Relaxed structures: Pnma BeAl2O4(101) on Fd-3m MgAl2O4(111)

1 cell of BeAl2O4(101) on 2 of MgAl2O4(111), with [010] along [1-10]; the film is strained by +4.4% and −4.7% in the plane and +0.5% along its normal. The learned potential PET-MAD placed the film on the substrate, for up to three pairs of terminations. DFT then relaxed up to 6 Å on each side of the interface, with the rest of the substrate held and the rest of the film rigid, and the same atoms of each slab alone.

The interface (72 Al, 20 Be, 16 Mg and 144 O atoms), relaxed in r2SCAN+rVV10:
252
Lattice="-2.8502 4.9368 0 -8.5507 -4.9368 0 0 0 53.76" pbc="T T F"
Al -5.713 3.282 7.401
Mg -5.799 -3.348 7.78
Mg -2.748 1.707 7.855
O -4.177 -2.411 8.202
O -2.879 -0.136 8.184
O -4.407 2.514 8.19
O -9.865 -2.407 8.527
O -7.181 -2.414 8.482
O -8.531 -0.075 8.485
O -5.688 0.008 8.518
O -2.866 4.926 8.51
Al -8.509 -3.26 9.382
Al -9.927 -0.804 9.381
Al -7.168 -0.848 9.351
Al -4.369 -0.79 9.488
Al -1.313 -0.759 9.515
Al -5.72 1.55 9.49
O -2.849 -1.643 10.276
O -8.523 -1.63 10.46
O -7.317 -4.224 10.609
O -5.647 -1.461 10.621
O -1.308 0.702 10.616
O -6.938 0.78 10.623
O -4.382 0.762 10.56
O -2.896 3.453 10.616
Mg -5.743 -3.316 11.19
Mg -2.808 1.669 11.239
Al -8.542 -4.932 11.791
Al -5.72 -0.011 11.812
Mg -2.849 -1.645 12.304
Mg -8.552 -1.647 12.353
O -8.551 -3.468 13.034
O -10.129 -0.734 13.034
O -6.972 -0.734 13.034
O -4.429 -0.734 13.034
O -1.272 -0.734 13.034
O -5.7 1.469 13.034
O -5.7 -3.291 13.159
O -2.85 1.646 13.159
Al -7.126 -4.114 14.135
Al -5.7 -1.646 14.135
Al -7.126 0.823 14.135
Al -4.275 0.823 14.135
Al -1.425 0.823 14.135
Al -2.85 3.291 14.135
O -5.7 0 15.111
O 0 0 15.111
O -6.972 -2.557 15.236
O -4.429 -2.557 15.236
O -8.551 0.177 15.236
O -2.85 0.177 15.236
O -4.122 2.38 15.236
O -1.578 2.38 15.236
Mg -8.551 -1.646 15.88
Mg -2.85 -1.646 15.88
Al -5.7 -3.291 16.462
Al -2.85 1.646 16.462
Mg -5.7 0 17.044
Mg 0 0 17.044
O -6.972 -4.026 17.688
O -5.701 -1.823 17.688
O -7.279 0.911 17.688
O -4.122 0.911 17.688
O -1.578 0.911 17.688
O -2.85 3.114 17.688
O -8.551 -1.646 17.813
O -2.85 -1.646 17.813
Al -7.126 -2.468 18.789
Al -4.275 -2.468 18.789
Al -8.551 0 18.789
Al -2.85 0 18.789
Al -4.275 2.468 18.789
Al -1.425 2.468 18.789
O -5.7 -3.291 19.765
O -2.85 1.646 19.765
O -8.551 -3.114 19.89
O -9.823 -0.911 19.89
O -7.279 -0.911 19.89
O -4.122 -0.911 19.89
O -1.578 -0.911 19.89
O -5.7 1.822 19.89
Mg -5.691 0.006 20.549
Mg -2.853 4.934 20.523
Al -8.551 -1.663 21.112
Al -2.863 -1.636 21.093
Mg -8.566 1.628 21.706
Mg -2.834 1.662 21.718
O -4.154 -2.352 22.309
O -2.854 -0.171 22.316
O -4.452 2.549 22.297
O -9.772 -2.402 22.357
O -7.273 -2.377 22.383
O -8.549 -0.204 22.368
O -11.347 -0.014 22.442
O -5.683 0.044 22.503
Al -9.973 -0.862 23.447
Al -7.146 -0.82 23.411
Al -4.225 -0.803 23.449
Al -5.722 1.728 23.407
Al -4.303 4.061 23.43
Al -8.547 -3.353 23.46
O -2.884 -1.655 24.407
O -2.845 3.353 24.402
O -5.747 -1.408 24.532
O -1.256 0.62 24.479
O -7.057 0.806 24.474
O -8.539 -1.674 24.572
O -10.121 0.713 24.595
O -4.386 0.776 24.661
Mg -5.709 -3.171 25.31
Be -2.882 4.72 25.273
Al -5.79 0.102 25.487
Mg -2.669 1.666 25.455
Be -8.606 -2.05 26.134
O -9.569 -3.073 26.708
O -11.042 -0.583 26.707
O -4.784 -2.356 26.969
O -7.312 -2.3 27.132
O -6.326 0.127 27.092
Al -7.694 -4.016 27.443
O -2.034 -0.467 27.543
Al -3.39 -1.453 27.573
O -3.536 1.895 27.723
O -8.956 0.254 27.945
Al -6.075 -1.349 28.142
Al -7.419 1.114 28.201
Al -1.835 1.286 28.215
Al -3.315 3.683 28.175
O -4.465 -0.519 28.737
O -6.008 2.162 28.804
O -8.741 -4.339 28.853
O -10.22 -1.908 29.057
Al -4.405 1.322 29.342
O -7.096 -0.303 29.445
O -5.536 -2.581 29.527
Al -8.825 -0.913 29.486
Be -4.16 -1.787 29.74
O -2.626 0.918 29.966
O -3.954 3.207 29.954
Be -8.216 -4.004 30.246
Be -2.525 2.522 30.373
O -8.081 -2.425 30.608
O -9.607 0.236 30.651
Be -6.594 0.106 30.918
O -5.182 0.937 31
O -3.589 -1.413 31.113
Al -1.969 -0.479 31.113
Al -6.22 -2.899 31.229
O -0.471 0.399 31.555
O -1.988 2.816 31.821
O -6.186 -1.127 31.919
O -7.505 1.149 31.915
Al -8.854 -2.795 32.306
Al -10.28 -0.325 32.31
Al -4.579 -0.327 32.307
Al -6.005 2.139 32.307
O -2.973 0.471 32.697
O -4.506 3.13 32.695
O -7.169 -3.467 32.796
O -8.689 -1.055 33.059
Al -2.953 2.255 33.376
Al -7.183 -0.181 33.466
O -5.576 0.745 33.52
O -3.966 -1.617 33.595
Be -2.535 -0.802 33.663
O -1.087 1.806 33.993
O -2.42 4.093 33.994
Be -6.614 -3.15 34.212
Be -9.542 -1.547 34.421
O -6.521 -1.562 34.634
O -8.037 1.082 34.641
Be -5.071 1.039 34.966
O -3.64 1.856 35.034
O -2.031 -0.506 35.11
Al -0.427 0.423 35.163
Al -4.655 -2.014 35.253
O -7.47 -3.642 35.571
O -8.987 -1.225 35.837
O -4.634 -0.232 35.934
O -5.953 2.045 35.931
Al -7.303 -1.9 36.322
Al -8.729 0.571 36.326
Al -3.027 0.569 36.322
Al -4.454 3.035 36.322
O -1.421 1.366 36.712
O -2.955 4.026 36.71
O -5.618 -2.572 36.811
O -7.138 -0.16 37.075
Al -9.952 -1.786 37.392
Al -5.632 0.715 37.482
O -4.025 1.641 37.535
O -2.414 -0.721 37.61
Be -0.984 0.094 37.678
O -8.086 -2.236 38.009
O -9.419 0.052 38.01
Be -5.062 -2.254 38.227
Be -7.99 -0.652 38.436
O -4.97 -0.667 38.65
O -6.486 1.977 38.657
Be -3.519 1.935 38.982
O -2.089 2.752 39.05
O -0.48 0.39 39.125
Al -7.426 -3.618 39.179
Al -3.103 -1.118 39.268
O -5.919 -2.747 39.586
O -7.436 -0.33 39.852
O -3.083 0.664 39.95
O -4.402 2.94 39.947
Al -5.751 -1.004 40.337
Al -7.178 1.466 40.341
Al -1.476 1.464 40.338
Al -2.903 3.93 40.338
O -8.421 -2.675 40.728
O -9.954 -0.015 40.726
O -4.066 -1.676 40.827
O -5.586 0.736 41.09
Al -8.392 -0.885 41.415
Al -4.083 1.602 41.526
O -2.467 2.537 41.528
O -0.871 0.166 41.632
Be -8.001 -3.951 41.709
O -6.533 -1.333 42.028
O -7.851 0.95 42.03
Be -3.53 -1.367 42.269
Be -6.396 0.269 42.431
O -3.438 0.227 42.681
O -4.953 2.851 42.68
Be -1.869 2.882 42.89
Al -5.886 -2.728 43.107
O -9.056 -1.267 43.082
O -7.459 -3.637 43.154
Al -1.614 -0.262 43.286
O -4.411 -1.876 43.615
O -5.807 0.608 43.829
O -1.545 1.551 43.88
O -2.86 3.828 43.879
Al -8.501 -2.596 44.472
Al -4.17 -0.184 44.465
Al -9.928 -0.124 44.473
Al -5.676 2.423 44.464
O -2.503 -0.776 44.834
O -6.916 -1.737 44.856
O -8.391 0.818 44.857
Al -2.518 2.507 45.074
Al -6.767 0.053 45.288
O -3.97 1.668 45.364
O -7.856 -3.867 45.633
Be -6.518 -3.094 45.61
O -9.632 -1.602 45.604
O -5.117 -0.415 46.065
O -6.348 1.717 46.064
Be -5.021 1.062 46.379

The strained slab of Pnma BeAl2O4(101) alone (40 Al, 20 Be and 80 O atoms), relaxed in r2SCAN+rVV10:
140
Lattice="-2.8502 4.9368 0 -8.5507 -4.9368 0 0 0 33.6" pbc="T T F"
Be -1.041 0.068 6.739
O -0.941 1.544 7.057
O -2.563 4.354 7.057
O -4.98 -2.206 7.512
Be -8.092 -0.712 7.507
O -6.757 0.059 7.488
Al -7.84 -3.858 7.83
O -2.089 -0.538 7.761
Al -3.543 -1.377 8.034
O -7.693 -2.069 8.264
O -9.068 0.311 8.266
O -3.552 1.91 8.284
Al -6.107 -1.212 8.646
Al -7.532 1.256 8.645
Al -1.885 1.319 8.652
Al -3.23 3.648 8.652
O -4.512 -0.417 9.232
O -6.047 2.241 9.232
O -8.799 -4.411 9.293
O -10.196 -1.926 9.5
Al -4.442 1.396 9.831
O -5.55 -2.535 10.034
Al -8.723 -1.074 10.014
O -7.149 -0.167 9.967
Be -4.186 -1.748 10.225
O -2.616 0.908 10.439
O -3.952 3.221 10.438
Be -8.212 -4.073 10.691
Be -2.525 2.503 10.852
O -8.073 -2.469 11.093
O -9.605 0.184 11.094
Be -6.607 0.145 11.409
O -5.186 0.966 11.486
O -3.589 -1.404 11.589
Al -1.973 -0.47 11.598
Al -6.213 -2.916 11.707
O -0.471 0.397 12.032
O -1.988 2.814 12.298
O -6.186 -1.129 12.396
O -7.505 1.147 12.393
Al -8.854 -2.797 12.784
Al -10.281 -0.327 12.787
Al -4.579 -0.329 12.784
Al -6.006 2.137 12.784
O -2.973 0.469 13.174
O -4.506 3.129 13.172
O -7.169 -3.469 13.273
O -8.689 -1.057 13.536
Al -7.183 -0.182 13.943
Al -2.953 2.253 13.854
O -5.577 0.743 13.997
O -3.966 -1.619 14.072
Be -2.535 -0.803 14.14
O -1.087 1.804 14.47
O -2.42 4.091 14.471
Be -6.614 -3.151 14.689
Be -9.542 -1.549 14.898
O -6.522 -1.564 15.111
O -8.037 1.08 15.118
Be -5.071 1.037 15.443
O -3.641 1.855 15.511
O -2.032 -0.507 15.587
Al -0.427 0.422 15.64
Al -4.655 -2.016 15.73
O -7.471 -3.644 16.048
O -8.988 -1.227 16.314
O -4.635 -0.234 16.411
O -5.953 2.043 16.408
Al -7.303 -1.902 16.799
Al -8.729 0.569 16.803
Al -3.028 0.567 16.799
Al -4.454 3.033 16.8
O -1.422 1.365 17.189
O -2.955 4.024 17.188
O -5.618 -2.573 17.288
O -7.138 -0.162 17.552
Al -9.953 -1.788 17.869
Al -5.632 0.713 17.959
O -4.025 1.639 18.013
O -2.415 -0.723 18.087
Be -0.984 0.092 18.156
O -8.087 -2.237 18.486
O -9.42 0.05 18.487
Be -5.062 -2.256 18.704
Be -7.99 -0.653 18.913
O -4.97 -0.669 19.127
O -6.486 1.975 19.134
Be -3.52 1.933 19.459
O -2.089 2.75 19.527
O -0.48 0.388 19.602
Al -7.427 -3.619 19.656
Al -3.104 -1.12 19.745
O -5.919 -2.748 20.063
O -7.436 -0.332 20.329
O -3.083 0.662 20.427
O -4.402 2.939 20.424
Al -5.752 -1.006 20.815
Al -7.178 1.464 20.818
Al -1.476 1.462 20.815
Al -2.903 3.929 20.815
O -8.421 -2.677 21.205
O -9.954 -0.017 21.203
O -4.067 -1.678 21.304
O -5.587 0.734 21.567
Al -8.393 -0.887 21.892
Al -4.083 1.6 22.003
O -2.468 2.535 22.005
O -0.871 0.164 22.109
Be -8.001 -3.953 22.187
O -6.534 -1.335 22.505
O -7.852 0.949 22.507
Be -3.53 -1.369 22.746
Be -6.396 0.267 22.908
O -3.438 0.225 23.159
O -4.953 2.849 23.157
Be -1.869 2.881 23.367
O -7.46 -3.639 23.631
Al -5.887 -2.73 23.584
O -9.056 -1.269 23.559
Al -1.614 -0.264 23.763
O -4.411 -1.877 24.092
O -5.807 0.606 24.306
O -1.545 1.549 24.357
O -2.861 3.826 24.356
Al -8.501 -2.597 24.949
Al -4.171 -0.186 24.942
Al -9.928 -0.126 24.95
Al -5.676 2.421 24.941
O -6.916 -1.739 25.333
O -2.503 -0.777 25.311
O -8.391 0.816 25.334
Al -2.518 2.505 25.551
Al -6.768 0.051 25.765
O -3.971 1.666 25.841
O -7.856 -3.869 26.11
Be -6.518 -3.096 26.087
O -9.632 -1.604 26.081
O -5.117 -0.417 26.542
O -6.348 1.716 26.541
Be -5.022 1.06 26.856
